Relaxed structures: Fm-3m SrCl2(110) on Pm-3m BaSnO3(100)

3 cells of SrCl2(110) on 6 of BaSnO3(100), with [1-1-2] along [010]; the film is strained by +2.6% and −3.3% in the plane and +0.3% along its normal. The learned potential PET-MAD placed the film on the substrate, for up to three pairs of terminations. DFT then relaxed up to 6 Å on each side of the interface, with the rest of the substrate held and the rest of the film rigid, and the same atoms of each slab alone.

The interface (30 Ba, 48 Cl, 90 O, 30 Sn and 24 Sr atoms), relaxed in r2SCAN+rVV10:
222
Lattice="8.2465 0 0 0 12.3698 0 0 0 51.84" pbc="T T F"
O 2.059 2.06 6.563
O 6.182 2.06 6.563
O 2.059 6.183 6.563
O 6.182 6.183 6.563
O 2.059 10.307 6.563
O 6.182 10.307 6.563
Ba 0.001 -0.001 6.687
Ba 4.125 -0.001 6.687
Ba 0.001 4.122 6.687
Ba 4.125 4.122 6.687
Ba 0.001 8.245 6.687
Ba 4.125 8.245 6.687
O 0 2.06 8.623
Sn 2.061 2.059 8.602
O 4.123 2.06 8.623
Sn 6.184 2.059 8.602
O 2.062 4.122 8.624
O 6.185 4.122 8.624
O 0 6.183 8.623
Sn 2.061 6.183 8.602
O 4.123 6.183 8.623
Sn 6.184 6.183 8.602
O 2.062 8.245 8.624
O 6.185 8.245 8.624
O 0 10.306 8.623
Sn 2.061 10.306 8.602
O 4.123 10.306 8.623
Sn 6.184 10.306 8.602
O 2.062 12.368 8.624
O 6.185 12.368 8.624
O 2.061 2.062 10.673
O 6.184 2.062 10.673
Ba 4.121 4.12 10.702
Ba 8.244 4.12 10.702
O 2.061 6.185 10.673
O 6.184 6.185 10.673
Ba 4.121 8.244 10.702
Ba 8.244 8.244 10.702
O 2.061 10.309 10.673
O 6.184 10.309 10.673
Ba 4.121 12.367 10.702
Ba 8.244 12.367 10.702
O 2.062 0 12.736
O 6.185 0 12.736
O 0 2.062 12.736
Sn 2.062 2.062 12.736
O 4.123 2.062 12.736
Sn 6.185 2.062 12.736
O 2.062 4.123 12.736
O 6.185 4.123 12.736
O 0 6.185 12.736
Sn 2.062 6.185 12.736
O 4.123 6.185 12.736
Sn 6.185 6.185 12.736
O 2.062 8.246 12.736
O 6.185 8.246 12.736
O 0 10.308 12.736
Sn 2.062 10.308 12.736
O 4.123 10.308 12.736
Sn 6.185 10.308 12.736
Ba 0 0 14.798
Ba 4.123 0 14.798
O 2.062 2.062 14.798
O 6.185 2.062 14.798
Ba 0 4.123 14.798
Ba 4.123 4.123 14.798
O 2.062 6.185 14.798
O 6.185 6.185 14.798
Ba 0 8.246 14.798
Ba 4.123 8.246 14.798
O 2.062 10.308 14.798
O 6.185 10.308 14.798
O 2.062 0 16.859
O 6.185 0 16.859
O 0 2.062 16.859
Sn 2.062 2.062 16.859
O 4.123 2.062 16.859
Sn 6.185 2.062 16.859
O 2.062 4.123 16.859
O 6.185 4.123 16.859
O 0 6.185 16.859
Sn 2.062 6.185 16.859
O 4.123 6.185 16.859
Sn 6.185 6.185 16.859
O 2.062 8.246 16.859
O 6.185 8.246 16.859
O 0 10.308 16.859
Sn 2.062 10.308 16.859
O 4.123 10.308 16.859
Sn 6.185 10.308 16.859
Ba 0 0 18.921
Ba 4.123 0 18.921
O 2.062 2.062 18.921
O 6.185 2.062 18.921
Ba 0 4.123 18.921
Ba 4.123 4.123 18.921
O 2.062 6.185 18.921
O 6.185 6.185 18.921
Ba 0 8.246 18.921
Ba 4.123 8.246 18.921
O 2.062 10.308 18.921
O 6.185 10.308 18.921
O 4.123 2.057 20.931
O 2.038 -0.001 20.973
Sn 2.061 2.061 20.976
Sn 6.182 2.063 20.981
O 8.244 2.066 21.028
O 2.046 4.123 20.98
O 6.198 4.127 20.981
O -0.001 6.199 20.961
Sn 2.06 6.185 20.977
O 4.121 6.173 21.001
Sn 6.184 6.188 20.975
O 2.084 8.247 20.992
O 6.159 8.245 20.971
O -0.001 10.29 20.979
Sn 2.062 10.307 20.978
O 4.121 10.324 20.979
Sn 6.181 10.304 20.973
O 6.205 12.368 20.991
Ba 4.118 0.004 23.02
O 2.156 2.05 23.03
O 6.086 2.079 23.044
Ba 4.123 4.118 23.024
O 2.03 6.175 23.039
O 6.212 6.197 23.037
Ba -0.001 8.245 23.025
O 2.075 10.327 23.044
O 6.169 10.28 23.029
Ba 8.241 4.144 23.059
Ba 4.115 8.247 23.093
Ba 0 12.348 23.056
O 0.005 2.06 24.844
O 4.131 6.115 25.049
O 6.041 12.367 25.045
O 2.185 0.007 25.138
Sn 2.006 2.069 25.067
Sn 6.24 2.052 25.087
O 2.193 4.117 25.092
O 6.052 4.122 25.118
Sn 2.061 6.182 25.081
Sn 6.179 6.19 25.079
O 8.231 6.264 25.148
O 1.945 8.242 25.067
O 6.294 8.257 25.141
O 8.242 10.232 25.069
Sn 2.051 10.298 25.093
Sn 6.189 10.315 25.065
O 4.125 10.386 25.132
O 4.098 2.05 25.312
Sr 4.17 4.113 26.916
Sr 4.076 12.331 26.891
Sr 8.225 8.216 26.953
Cl 6.213 1.978 27.555
Cl 2.13 6.21 27.568
Cl 2.034 10.248 27.619
Cl 6.297 10.444 27.623
Cl 2.027 2.12 27.663
Cl 6.101 6.24 27.672
Cl 4.493 4.075 29.992
Cl 7.506 8.296 30.139
Cl 1.868 0.007 30.406
Sr 4.582 7.223 30.455
Cl 4.591 10.198 30.476
Sr 7.344 11.343 30.512
Cl 7.3 1.957 30.558
Sr 1.74 3.034 30.55
Cl 1.909 6.043 30.69
Cl 5.917 0.006 32.87
Cl 3.128 2.022 32.87
Sr 5.896 3.075 32.871
Cl 0.419 4.129 32.87
Cl 5.877 6.146 32.87
Sr 0.399 7.199 32.871
Cl 3.168 8.252 32.87
Cl 0.38 10.269 32.87
Sr 3.147 11.322 32.871
Cl 1.794 0.006 35.339
Cl 7.252 2.022 35.339
Sr 1.773 3.075 35.339
Cl 4.542 4.129 35.339
Cl 1.754 6.146 35.339
Sr 4.522 7.199 35.339
Cl 7.291 8.252 35.339
Cl 4.503 10.269 35.339
Sr 7.271 11.322 35.339
Cl 5.917 0.006 37.807
Cl 3.128 2.022 37.807
Sr 5.896 3.075 37.807
Cl 0.419 4.129 37.807
Cl 5.877 6.146 37.807
Sr 0.399 7.199 37.807
Cl 3.168 8.252 37.807
Cl 0.38 10.269 37.807
Sr 3.147 11.322 37.807
Cl 1.794 0.006 40.275
Cl 7.252 2.022 40.275
Sr 1.773 3.075 40.276
Cl 4.542 4.129 40.275
Cl 1.754 6.146 40.275
Sr 4.522 7.199 40.276
Cl 7.291 8.252 40.275
Cl 4.503 10.269 40.275
Sr 7.271 11.322 40.276
Cl 5.897 0.022 42.7
Cl 3.147 2.005 42.699
Cl 0.399 4.145 42.7
Cl 5.896 6.128 42.699
Cl 3.148 8.268 42.7
Cl 0.399 10.251 42.699
Sr 5.896 3.075 42.846
Sr 0.399 7.198 42.846
Sr 3.148 11.321 42.846
Sr 1.777 3.078 44.972
Sr 4.526 7.201 44.972
Sr 7.275 11.324 44.972
Cl 1.776 0.046 45.273
Cl 7.287 1.98 45.272
Cl 4.524 4.169 45.273
Cl 1.789 6.103 45.272
Cl 7.273 8.292 45.273
Cl 4.538 10.226 45.272

The strained slab of Fm-3m SrCl2(110) alone (48 Cl and 24 Sr atoms), relaxed in r2SCAN+rVV10:
72
Lattice="8.2465 0 0 0 12.3698 0 0 0 30.72" pbc="T T F"
Cl 5.819 0.029 6.658
Cl 3.085 1.963 6.665
Cl 0.321 4.154 6.658
Cl 5.831 6.085 6.658
Cl 3.069 8.275 6.66
Cl 0.334 10.209 6.66
Sr 5.822 3.064 6.963
Sr 0.322 7.185 6.962
Sr 3.073 11.307 6.966
Sr 1.694 3.063 9.083
Sr 4.444 7.18 9.085
Sr 7.192 11.306 9.083
Cl 1.694 0.008 9.234
Cl 7.193 1.991 9.233
Cl 4.445 4.136 9.232
Cl 1.692 6.115 9.233
Cl 7.194 8.253 9.232
Cl 4.443 10.236 9.236
Cl 3.048 2.006 11.66
Sr 5.815 3.059 11.66
Cl 0.338 4.113 11.66
Cl 5.796 6.13 11.66
Sr 0.318 7.183 11.66
Cl 3.087 8.236 11.66
Cl 0.299 10.253 11.66
Sr 3.067 11.306 11.66
Cl 5.836 12.36 11.66
Cl 7.171 2.006 14.128
Sr 1.692 3.059 14.129
Cl 4.461 4.113 14.128
Cl 1.673 6.13 14.128
Sr 4.441 7.183 14.129
Cl 7.21 8.236 14.128
Cl 4.422 10.253 14.128
Sr 7.19 11.306 14.129
Cl 1.713 12.36 14.128
Cl 3.048 2.006 16.597
Sr 5.815 3.059 16.597
Cl 0.338 4.113 16.596
Cl 5.796 6.13 16.597
Sr 0.318 7.183 16.597
Cl 3.087 8.236 16.596
Cl 0.299 10.253 16.597
Sr 3.067 11.306 16.597
Cl 5.836 12.36 16.596
Cl 7.171 2.006 19.065
Sr 1.692 3.059 19.065
Cl 4.461 4.113 19.065
Cl 1.673 6.13 19.065
Sr 4.441 7.183 19.065
Cl 7.21 8.236 19.065
Cl 4.422 10.253 19.065
Sr 7.19 11.306 19.065
Cl 1.713 12.36 19.065
Cl 5.816 0.006 21.489
Cl 3.067 1.989 21.488
Cl 0.318 4.129 21.489
Cl 5.815 6.112 21.488
Cl 3.067 8.253 21.489
Cl 0.318 10.235 21.488
Sr 5.816 3.059 21.636
Sr 0.318 7.182 21.636
Sr 3.067 11.305 21.636
Sr 1.696 3.062 23.761
Sr 4.445 7.185 23.761
Sr 7.194 11.308 23.761
Cl 1.695 0.03 24.062
Cl 7.206 1.964 24.062
Cl 4.444 4.153 24.062
Cl 1.708 6.087 24.062
Cl 7.192 8.277 24.062
Cl 4.457 10.21 24.062

The interface (30 Ba, 48 Cl, 90 O, 30 Sn and 24 Sr atoms), relaxed in r2SCAN+rVV10:
222
Lattice="8.2465 0 0 0 12.3698 0 0 0 51.84" pbc="T T F"
Sn 2.06 2.06 6.681
O 4.122 2.059 6.663
Sn 6.183 2.06 6.681
O 8.245 2.059 6.663
O 2.064 4.122 6.663
O 6.187 4.122 6.663
Sn 2.06 6.184 6.681
O 4.122 6.182 6.663
Sn 6.183 6.184 6.681
O 8.245 6.182 6.663
O 2.064 8.245 6.663
O 6.187 8.245 6.663
Sn 2.06 10.307 6.681
O 4.122 10.306 6.663
Sn 6.183 10.307 6.681
O 8.245 10.306 6.663
O 2.064 12.368 6.663
O 6.187 12.368 6.663
O 2.062 2.061 8.708
O 6.185 2.061 8.708
Ba 4.122 4.12 8.654
Ba 8.245 4.12 8.654
O 2.062 6.184 8.708
O 6.185 6.184 8.708
Ba 4.122 8.243 8.654
Ba 8.245 8.243 8.654
O 2.062 10.307 8.708
O 6.185 10.307 8.708
Ba 4.122 12.366 8.654
Ba 8.245 12.366 8.654
O 0.001 2.061 10.764
Sn 2.062 2.06 10.77
O 4.124 2.061 10.764
Sn 6.186 2.06 10.77
O 2.064 4.122 10.764
O 6.187 4.122 10.764
O 0.001 6.185 10.764
Sn 2.062 6.183 10.77
O 4.124 6.185 10.764
Sn 6.186 6.183 10.77
O 2.064 8.245 10.764
O 6.187 8.245 10.764
O 0.001 10.308 10.764
Sn 2.062 10.306 10.77
O 4.124 10.308 10.764
Sn 6.186 10.306 10.77
O 2.064 12.368 10.764
O 6.187 12.368 10.764
Ba 0 0 12.824
Ba 4.123 0 12.824
O 2.062 2.062 12.824
O 6.185 2.062 12.824
Ba 0 4.123 12.824
Ba 4.123 4.123 12.824
O 2.062 6.185 12.824
O 6.185 6.185 12.824
Ba 0 8.246 12.824
Ba 4.123 8.246 12.824
O 2.062 10.308 12.824
O 6.185 10.308 12.824
O 2.062 0 14.886
O 6.185 0 14.886
O 0 2.062 14.886
Sn 2.062 2.062 14.886
O 4.123 2.062 14.886
Sn 6.185 2.062 14.886
O 2.062 4.123 14.886
O 6.185 4.123 14.886
O 0 6.185 14.886
Sn 2.062 6.185 14.886
O 4.123 6.185 14.886
Sn 6.185 6.185 14.886
O 2.062 8.246 14.886
O 6.185 8.246 14.886
O 0 10.308 14.886
Sn 2.062 10.308 14.886
O 4.123 10.308 14.886
Sn 6.185 10.308 14.886
Ba 0 0 16.948
Ba 4.123 0 16.948
O 2.062 2.062 16.948
O 6.185 2.062 16.948
Ba 0 4.123 16.948
Ba 4.123 4.123 16.948
O 2.062 6.185 16.948
O 6.185 6.185 16.948
Ba 0 8.246 16.948
Ba 4.123 8.246 16.948
O 2.062 10.308 16.948
O 6.185 10.308 16.948
O 2.062 0 19.009
O 6.185 0 19.009
O 0 2.062 19.009
Sn 2.062 2.062 19.009
O 4.123 2.062 19.009
Sn 6.185 2.062 19.009
O 2.062 4.123 19.009
O 6.185 4.123 19.009
O 0 6.185 19.009
Sn 2.062 6.185 19.009
O 4.123 6.185 19.009
Sn 6.185 6.185 19.009
O 2.062 8.246 19.009
O 6.185 8.246 19.009
O 0 10.308 19.009
Sn 2.062 10.308 19.009
O 4.123 10.308 19.009
Sn 6.185 10.308 19.009
Ba 4.15 0.006 21.042
Ba 0.002 4.127 21.04
Ba 4.123 8.244 21.041
Ba 8.221 12.365 21.041
O 6.15 2.025 21.078
O 2.126 2.132 21.054
Ba 4.136 4.122 21.063
O 2.062 6.185 21.072
O 6.187 6.187 21.072
Ba 8.235 8.248 21.063
O 2.002 10.239 21.054
O 6.217 10.344 21.078
O 2.063 0 22.925
O 0.005 2.077 22.987
O 4.12 10.292 22.997
Sn 2.07 2.063 23.095
O 6.178 4.112 23.097
O 0.027 6.176 23.127
O 4.101 6.197 23.124
Sn 6.187 6.185 23.13
O 6.196 8.259 23.105
Sn 2.054 10.307 23.093
O 6.184 0 23.233
O 4.173 2.078 23.222
Sn 6.231 2.067 23.194
O 2.114 4.137 23.169
Sn 2.065 6.186 23.167
O 2.013 8.234 23.166
Sn 6.141 10.304 23.194
O 8.197 10.293 23.215
Ba 3.999 0.039 25.01
Ba 0.058 4.164 25.006
Ba 4.069 8.211 25.009
Ba 0.119 12.33 25.002
O 1.98 1.918 25.076
Ba 4.2 4.112 25.143
O 6.187 6.18 25.108
Ba 8.181 8.258 25.143
O 2.135 10.45 25.073
O 6.45 2.165 25.313
O 2.068 6.189 25.329
O 5.933 10.211 25.319
Cl 2.115 3.265 27.81
Cl 2.086 9.119 27.813
Cl 4.695 0.872 27.921
Sr 7.311 2.111 27.878
Cl 7.534 5.101 27.902
Sr 2.089 6.19 27.907
Cl 4.901 7.273 27.897
Sr 5.12 10.261 27.875
Cl 7.739 11.498 27.922
Cl 0.664 1.067 30.306
Sr 3.382 2.082 30.315
Cl 6.149 3.116 30.331
Cl 3.459 5.148 30.346
Sr 6.216 6.191 30.346
Cl 0.728 7.233 30.345
Cl 6.286 9.262 30.332
Sr 0.809 10.297 30.316
Cl 3.524 11.314 30.312
Cl 4.824 1.013 32.787
Sr 7.592 2.066 32.787
Cl 2.115 3.119 32.787
Cl 7.573 5.136 32.787
Sr 2.095 6.189 32.787
Cl 4.864 7.243 32.787
Cl 2.076 9.259 32.787
Sr 4.843 10.312 32.787
Cl 7.613 11.366 32.787
Cl 0.701 1.013 35.255
Sr 3.469 2.066 35.255
Cl 6.238 3.119 35.255
Cl 3.45 5.136 35.255
Sr 6.218 6.189 35.255
Cl 0.741 7.243 35.255
Cl 6.199 9.259 35.255
Sr 0.72 10.312 35.255
Cl 3.49 11.366 35.255
Cl 4.824 1.013 37.723
Sr 7.592 2.066 37.724
Cl 2.115 3.119 37.723
Cl 7.573 5.136 37.723
Sr 2.095 6.189 37.724
Cl 4.864 7.243 37.723
Cl 2.076 9.259 37.723
Sr 4.843 10.312 37.724
Cl 7.613 11.366 37.723
Cl 0.701 1.013 40.192
Sr 3.469 2.066 40.192
Cl 6.238 3.119 40.192
Cl 3.45 5.136 40.192
Sr 6.218 6.189 40.192
Cl 0.741 7.243 40.192
Cl 6.199 9.259 40.192
Sr 0.72 10.312 40.192
Cl 3.49 11.366 40.192
Cl 4.843 0.995 42.615
Cl 2.095 3.136 42.616
Cl 7.592 5.119 42.615
Cl 4.844 7.259 42.616
Cl 2.095 9.242 42.615
Cl 7.593 11.382 42.616
Sr 7.592 2.065 42.763
Sr 2.095 6.189 42.763
Sr 4.844 10.312 42.763
Sr 3.473 2.068 44.888
Sr 6.222 6.191 44.888
Sr 0.724 10.315 44.888
Cl 0.736 0.97 45.188
Cl 6.22 3.16 45.189
Cl 3.485 5.094 45.188
Cl 0.723 7.283 45.189
Cl 6.234 9.217 45.188
Cl 3.471 11.406 45.189
